Relaxed surfaces of Ru2GaAs (P21)

Miller indices refer to the conventional cell with roughly a = 4.8 Å, b = 4.8 Å, c = 4.8 Å, beta = 89.5°. A slab's termination, or an adsorbate's site, needn't be the most stable one. Unless it was free, the lattice is the bulk crystal's, which may come from another functional.

A (100) slab (4 As, 4 Ga and 8 Ru atoms), relaxed in RPBE:
16
Lattice="4.8922 0 0 0 4.9273 0 0 0 23.1505" pbc="T T F"
As 0.646 4.007 7.387
Ru 3.119 3.31 7.482
Ga 3.1 0.872 8.177
Ru 0.731 1.768 8.495
Ru 4.596 4.269 9.695
Ga 2.258 3.242 9.871
As 4.7 1.567 10.717
Ru 2.095 0.621 10.962
Ru 3.464 3.085 12.188
As 0.859 4.031 12.434
Ga 3.301 0.779 13.28
Ru 0.963 1.805 13.456
Ru 4.828 4.231 14.656
Ga 2.459 3.335 14.974
Ru 2.44 0.846 15.668
As 0.021 1.543 15.764

A (100) slab with C added as an adsorbate (8 As, 1 C, 8 Ga and 16 Ru atoms), relaxed in RPBE with the first 20 atoms held:
33
Lattice="4.8922 4.9273 0 -4.8922 4.9273 0 0 0 23.1505" pbc="T T F"
As 0.646 4.007 6.137
As 0.646 8.934 6.137
Ru -1.773 3.31 6.232
Ru 3.119 3.31 6.232
Ga -1.792 5.799 6.927
Ga 3.1 5.799 6.927
Ru 0.731 1.768 7.245
Ru 0.731 6.695 7.245
Ru -0.297 4.269 8.445
Ru -0.297 9.196 8.445
Ga -2.634 3.242 8.621
Ga 2.258 3.242 8.621
As -0.192 1.567 9.467
As -0.192 6.495 9.467
Ru -2.798 5.549 9.712
Ru 2.095 5.549 9.712
Ru -1.428 3.085 10.938
Ru -1.428 8.012 10.938
As 0.859 4.031 11.184
As 0.859 8.958 11.184
Ga 3.369 5.647 12.003
Ga -1.591 5.747 12.012
Ru 1.033 6.733 12.205
Ru 0.921 1.796 12.297
Ru -0.024 4.335 13.418
Ru -0.063 8.931 13.51
Ga -2.258 3.26 13.599
Ga 2.343 3.408 13.746
C -3.606 4.844 14.442
Ru 2.647 5.768 14.403
Ru -2.188 5.971 14.485
As -0.046 2.025 14.637
As 0.354 6.505 14.643

A (100) slab with C added as an adsorbate (8 As, 1 C, 8 Ga and 16 Ru atoms), relaxed in RPBE with the first 20 atoms held:
33
Lattice="4.8922 4.9273 0 -4.8922 4.9273 0 0 0 23.1505" pbc="T T F"
As 0.646 4.007 6.137
As 0.646 8.934 6.137
Ru -1.773 3.31 6.232
Ru 3.119 3.31 6.232
Ga -1.792 5.799 6.927
Ga 3.1 5.799 6.927
Ru 0.731 1.768 7.245
Ru 0.731 6.695 7.245
Ru -0.297 4.269 8.445
Ru -0.297 9.196 8.445
Ga -2.634 3.242 8.621
Ga 2.258 3.242 8.621
As -0.192 1.567 9.467
As -0.192 6.495 9.467
Ru -2.798 5.549 9.712
Ru 2.095 5.549 9.712
Ru -1.428 3.085 10.938
Ru -1.428 8.012 10.938
As 0.859 4.031 11.184
As 0.859 8.958 11.184
Ga 3.322 5.7 11.932
Ga -1.547 5.609 11.96
Ru 1.062 1.827 12.23
Ru 0.834 6.723 12.462
Ru -0.028 9.167 13.449
Ru -0.104 3.988 13.499
C -0.521 7.331 13.84
Ga 2.42 3.677 13.893
Ga -2.549 3.554 13.957
Ru 3.074 6.146 14.324
Ru -1.906 6.096 14.401
As 0.553 1.678 14.696
As 0.728 5.719 14.944

A (100) slab with C added as an adsorbate (8 As, 1 C, 8 Ga and 16 Ru atoms), relaxed in RPBE with the first 20 atoms held:
33
Lattice="4.8922 4.9273 0 -4.8922 4.9273 0 0 0 23.1505" pbc="T T F"
As 0.646 4.007 6.137
As 0.646 8.934 6.137
Ru -1.773 3.31 6.232
Ru 3.119 3.31 6.232
Ga -1.792 5.799 6.927
Ga 3.1 5.799 6.927
Ru 0.731 1.768 7.245
Ru 0.731 6.695 7.245
Ru -0.297 4.269 8.445
Ru -0.297 9.196 8.445
Ga -2.634 3.242 8.621
Ga 2.258 3.242 8.621
As -0.192 1.567 9.467
As -0.192 6.495 9.467
Ru -2.798 5.549 9.712
Ru 2.095 5.549 9.712
Ru -1.428 3.085 10.938
Ru -1.428 8.012 10.938
As 0.859 4.031 11.184
As 0.859 8.958 11.184
Ga -1.558 5.682 12.039
Ga 3.319 5.688 12.003
Ru 0.981 1.789 12.149
Ru 1.025 6.762 12.207
Ru -0.031 4.167 13.439
Ru -0.09 9.159 13.419
Ga -2.412 3.294 13.738
Ga 2.466 3.288 13.726
As 0.029 1.622 14.438
Ru -2.5 5.718 14.42
As -0.105 6.487 14.428
Ru 2.345 5.672 14.727
C 2.431 5.556 16.385

A (100) slab (8 As, 8 Ga and 16 Ru atoms), relaxed in RPBE with the first 20 atoms held:
32
Lattice="4.8922 4.9273 0 -4.8922 4.9273 0 0 0 23.1505" pbc="T T F"
As 0.646 4.007 6.137
As 0.646 8.934 6.137
Ru -1.773 3.31 6.232
Ru 3.119 3.31 6.232
Ga -1.792 5.799 6.927
Ga 3.1 5.799 6.927
Ru 0.731 1.768 7.245
Ru 0.731 6.695 7.245
Ru -0.297 4.269 8.445
Ru -0.297 9.196 8.445
Ga -2.634 3.242 8.621
Ga 2.258 3.242 8.621
As -0.192 1.567 9.467
As -0.192 6.495 9.467
Ru -2.798 5.549 9.712
Ru 2.095 5.549 9.712
Ru -1.428 3.085 10.938
Ru -1.428 8.012 10.938
As 0.859 4.031 11.184
As 0.859 8.958 11.184
Ga -1.587 5.706 12.029
Ga 3.301 5.709 12.031
Ru 0.963 1.804 12.202
Ru 0.959 6.732 12.206
Ru -0.067 4.222 13.407
Ru -0.063 9.165 13.405
Ga -2.442 3.337 13.727
Ga 2.46 3.338 13.72
Ru -2.451 5.778 14.411
Ru 2.441 5.773 14.415
As 0.021 1.552 14.512
As 0.021 6.459 14.514

A (10-1) slab (6 As, 6 Ga and 12 Ru atoms), relaxed in RPBE:
24
Lattice="4.9273 0 0 0 7.145 0 0 0 24.1423" pbc="T T F"
As 3.26 2.75 7.229
Ga 4.242 5.762 7.742
Ru 0.612 3.599 7.952
Ru 4.14 0.975 8.765
Ru 1.787 6.189 8.752
Ga 1.625 1.561 9.265
Ru 3.107 3.672 9.503
As 0.864 4.416 10.158
As 3.341 6.453 10.6
Ga 4.147 2.122 11.176
Ru 0.691 0.1 11.267
Ru 1.836 2.774 12.09
Ru 4.299 4.654 12.053
Ru 3.155 0.183 12.875
Ga 1.684 5.306 12.966
As 0.877 0.974 13.543
As 3.327 3.012 13.984
Ru 0.644 3.756 14.639
Ga 4.089 5.866 14.877
Ru 4.25 1.239 15.39
Ru 1.677 6.452 15.377
Ru 3.076 3.829 16.191
Ga 1.778 1.665 16.4
As 0.797 4.678 16.913

A (10-1) slab with C added as an adsorbate (12 As, 1 C, 12 Ga and 24 Ru atoms), relaxed in RPBE with the first 32 atoms held:
49
Lattice="4.9273 7.145 0 -4.9273 7.145 0 0 0 24.1423" pbc="T T F"
As -1.667 2.75 5.979
As -1.667 9.895 5.979
Ga -0.685 5.762 6.492
Ga -0.685 12.907 6.492
Ru 0.612 3.599 6.702
Ru 0.612 10.744 6.702
Ru -3.141 6.189 7.502
Ru 1.787 6.189 7.502
Ru -0.787 8.12 7.515
Ru 4.14 8.12 7.515
Ga -3.302 8.706 8.015
Ga 1.625 8.706 8.015
Ru -1.82 3.672 8.253
Ru -1.82 10.817 8.253
As 0.864 4.416 8.908
As 0.864 11.561 8.908
As -1.587 6.453 9.35
As 3.341 6.453 9.35
Ga -0.78 2.122 9.926
Ga -0.78 9.267 9.926
Ru -4.236 7.245 10.017
Ru 0.691 7.245 10.017
Ru 1.836 2.774 10.84
Ru -0.628 4.654 10.803
Ru 1.836 9.919 10.84
Ru -0.628 11.799 10.803
Ru -1.773 7.328 11.625
Ru 3.155 7.328 11.625
Ga -3.243 5.306 11.716
Ga 1.684 5.306 11.716
As -4.05 8.119 12.293
As 0.877 8.119 12.293
As -1.591 3.041 12.708
As -1.633 10.115 12.738
Ru 0.598 10.875 13.357
Ga -0.738 13.068 13.522
Ru 0.684 3.825 13.567
Ga -0.779 5.909 13.79
Ru -3.203 6.39 14.144
Ru -0.632 8.407 14.148
Ru -0.619 1.347 14.159
Ru 1.819 6.517 14.151
Ru -1.978 3.842 14.915
C 1.604 4.886 15.026
Ru -1.742 10.992 14.981
Ga 1.732 8.823 15.202
Ga -2.953 8.603 15.298
As 0.712 11.832 15.651
As 0.008 3.01 15.985

A (10-1) slab (12 As, 12 Ga and 24 Ru atoms), relaxed in RPBE with the first 32 atoms held:
48
Lattice="4.9273 7.145 0 -4.9273 7.145 0 0 0 24.1423" pbc="T T F"
As -1.667 2.75 5.979
As -1.667 9.895 5.979
Ga -0.685 5.762 6.492
Ga -0.685 12.907 6.492
Ru 0.612 3.599 6.702
Ru 0.612 10.744 6.702
Ru -3.141 6.189 7.502
Ru 1.787 6.189 7.502
Ru -0.787 8.12 7.515
Ru 4.14 8.12 7.515
Ga -3.302 8.706 8.015
Ga 1.625 8.706 8.015
Ru -1.82 3.672 8.253
Ru -1.82 10.817 8.253
As 0.864 4.416 8.908
As 0.864 11.561 8.908
As -1.587 6.453 9.35
As 3.341 6.453 9.35
Ga -0.78 2.122 9.926
Ga -0.78 9.267 9.926
Ru -4.236 7.245 10.017
Ru 0.691 7.245 10.017
Ru 1.836 2.774 10.84
Ru -0.628 4.654 10.803
Ru 1.836 9.919 10.84
Ru -0.628 11.799 10.803
Ru -1.773 7.328 11.625
Ru 3.155 7.328 11.625
Ga -3.243 5.306 11.716
Ga 1.684 5.306 11.716
As -4.05 8.119 12.293
As 0.877 8.119 12.293
As -1.591 3.018 12.729
As -1.633 10.132 12.738
Ru 0.637 3.83 13.373
Ru 0.583 10.889 13.385
Ga -0.813 5.872 13.703
Ga -0.794 13.078 13.668
Ru 1.716 6.461 14.03
Ru -3.223 6.389 14.138
Ru -0.626 8.385 14.133
Ru -0.539 1.352 14.224
Ru -1.908 10.995 14.908
Ru -1.902 3.813 14.959
Ga 1.807 8.778 15.115
Ga -2.923 8.57 15.308
As 0.762 11.801 15.664
As 0.463 3.453 15.763

A (102) slab (8 As, 8 Ga and 16 Ru atoms), relaxed in RPBE:
32
Lattice="4.9273 0 0 0 10.925 0 0 0 21.7124" pbc="T T F"
As 0.716 8.067 7.156
Ga 1.826 0.162 7.421
Ga 4.221 1.786 7.375
Ru 1.847 2.808 7.426
As 3.197 4.893 7.599
Ru 0.662 5.608 7.554
Ru 3.101 7.353 7.787
Ru 4.36 10.019 7.936
Ru 0.662 1.231 9.517
As 0.818 3.699 9.465
Ru 1.809 9.463 9.494
Ga 1.639 6.612 9.7
Ga 4.137 8.343 9.805
Ru 4.144 5.509 9.937
As 3.328 0.367 10.004
Ru 3.07 2.782 9.998
Ru 0.606 7.66 11.715
As 0.865 10.075 11.709
Ru 1.681 4.933 11.775
Ga 1.673 2.098 11.908
Ga 4.102 3.83 12.013
Ru 4.272 0.978 12.218
As 3.282 6.743 12.248
Ru 3.125 9.211 12.195
Ru 1.897 0.422 13.777
Ru 0.637 3.088 13.925
As 0.733 5.549 14.114
Ru 3.126 4.834 14.159
Ru 4.311 7.633 14.286
Ga 1.757 8.656 14.337
Ga 4.289 10.279 14.292
As 3.18 2.374 14.556

A (102) slab with C added as an adsorbate (16 As, 1 C, 16 Ga and 32 Ru atoms), relaxed in RPBE with the first 32 atoms held:
65
Lattice="9.8546 0 0 0 10.925 0 0 0 21.7124" pbc="T T F"
As 0.716 8.067 5.906
As 5.644 8.067 5.906
Ga 4.221 1.786 6.125
Ga 9.148 1.786 6.125
Ga 1.826 0.162 6.171
Ga 6.753 0.162 6.171
Ru 1.847 2.808 6.176
Ru 6.774 2.808 6.176
As 3.197 4.893 6.349
As 8.124 4.893 6.349
Ru 0.662 5.608 6.304
Ru 5.589 5.608 6.304
Ru 3.101 7.353 6.537
Ru 8.028 7.353 6.537
Ru 4.36 10.019 6.686
Ru 9.288 10.019 6.686
As 0.818 3.699 8.215
As 5.746 3.699 8.215
Ru 1.809 9.463 8.244
Ru 6.736 9.463 8.244
Ru 0.662 1.231 8.267
Ru 5.589 1.231 8.267
Ga 1.639 6.612 8.45
Ga 6.566 6.612 8.45
Ga 4.137 8.343 8.555
Ga 9.064 8.343 8.555
Ru 3.07 2.782 8.748
Ru 7.997 2.782 8.748
Ru 4.144 5.509 8.687
Ru 9.072 5.509 8.687
As 3.328 0.367 8.754
As 8.256 0.367 8.754
As 0.856 10.093 10.445
Ru 6.631 4.91 10.459
Ru 5.534 7.638 10.487
Ru 0.613 7.673 10.466
As 5.771 10.062 10.46
Ru 1.722 4.946 10.581
Ga 1.691 2.113 10.684
Ga 6.589 2.115 10.669
Ga 9.046 3.819 10.765
Ga 4.077 3.857 10.766
As 3.244 6.801 10.927
Ru 8.033 9.227 10.94
Ru 4.271 0.968 10.968
Ru 9.205 0.989 10.978
As 8.205 6.752 10.961
Ru 3.105 9.231 10.972
Ru 6.79 0.433 12.522
Ru 1.898 0.44 12.561
Ru 0.64 3.076 12.706
Ru 5.466 3.113 12.664
As 5.747 5.552 12.721
Ru 8.039 4.786 12.917
As 0.648 5.541 12.863
Ru 9.176 7.624 13.018
Ga 9.174 10.286 13.036
Ru 3.048 4.867 13.133
Ru 4.23 7.533 13.085
Ga 1.654 8.69 13.07
Ga 6.674 8.665 13.106
Ga 4.29 10.295 13.066
As 8.114 2.348 13.308
As 3.162 2.333 13.442
C 3.236 6.392 14.149

A (102) slab with C added as an adsorbate (16 As, 1 C, 16 Ga and 32 Ru atoms), relaxed in RPBE with the first 32 atoms held:
65
Lattice="9.8546 0 0 0 10.925 0 0 0 21.7124" pbc="T T F"
As 0.716 8.067 5.906
As 5.644 8.067 5.906
Ga 4.221 1.786 6.125
Ga 9.148 1.786 6.125
Ga 1.826 0.162 6.171
Ga 6.753 0.162 6.171
Ru 1.847 2.808 6.176
Ru 6.774 2.808 6.176
As 3.197 4.893 6.349
As 8.124 4.893 6.349
Ru 0.662 5.608 6.304
Ru 5.589 5.608 6.304
Ru 3.101 7.353 6.537
Ru 8.028 7.353 6.537
Ru 4.36 10.019 6.686
Ru 9.288 10.019 6.686
As 0.818 3.699 8.215
As 5.746 3.699 8.215
Ru 1.809 9.463 8.244
Ru 6.736 9.463 8.244
Ru 0.662 1.231 8.267
Ru 5.589 1.231 8.267
Ga 1.639 6.612 8.45
Ga 6.566 6.612 8.45
Ga 4.137 8.343 8.555
Ga 9.064 8.343 8.555
Ru 3.07 2.782 8.748
Ru 7.997 2.782 8.748
Ru 4.144 5.509 8.687
Ru 9.072 5.509 8.687
As 3.328 0.367 8.754
As 8.256 0.367 8.754
As 0.846 10.035 10.424
Ru 1.657 4.912 10.526
Ru 6.604 4.937 10.512
Ru 0.595 7.634 10.476
Ru 5.526 7.669 10.469
As 5.787 10.086 10.45
Ga 6.621 2.118 10.664
Ga 1.72 2.158 10.679
Ga 9.018 3.837 10.79
Ga 4.089 3.857 10.758
Ru 4.293 1 10.984
Ru 9.261 0.986 11.007
As 3.239 6.769 10.973
As 8.174 6.769 10.983
Ru 3.084 9.244 10.966
Ru 8.043 9.235 10.957
Ru 6.816 0.467 12.534
Ru 1.993 0.491 12.581
Ru 0.499 2.933 12.75
Ru 5.567 3.117 12.673
As 5.634 5.564 12.828
C 0.172 0.971 12.905
Ru 3.052 4.739 12.933
Ru 8.015 4.854 12.932
As 0.688 5.51 12.874
Ru 4.247 7.568 13.034
Ga 4.341 10.202 13.043
Ru 9.191 7.565 13.052
Ga 1.728 8.52 13.084
Ga 6.638 8.565 13.061
Ga 9.02 10.108 13.252
As 3.351 2.355 13.389
As 7.872 2.473 13.53
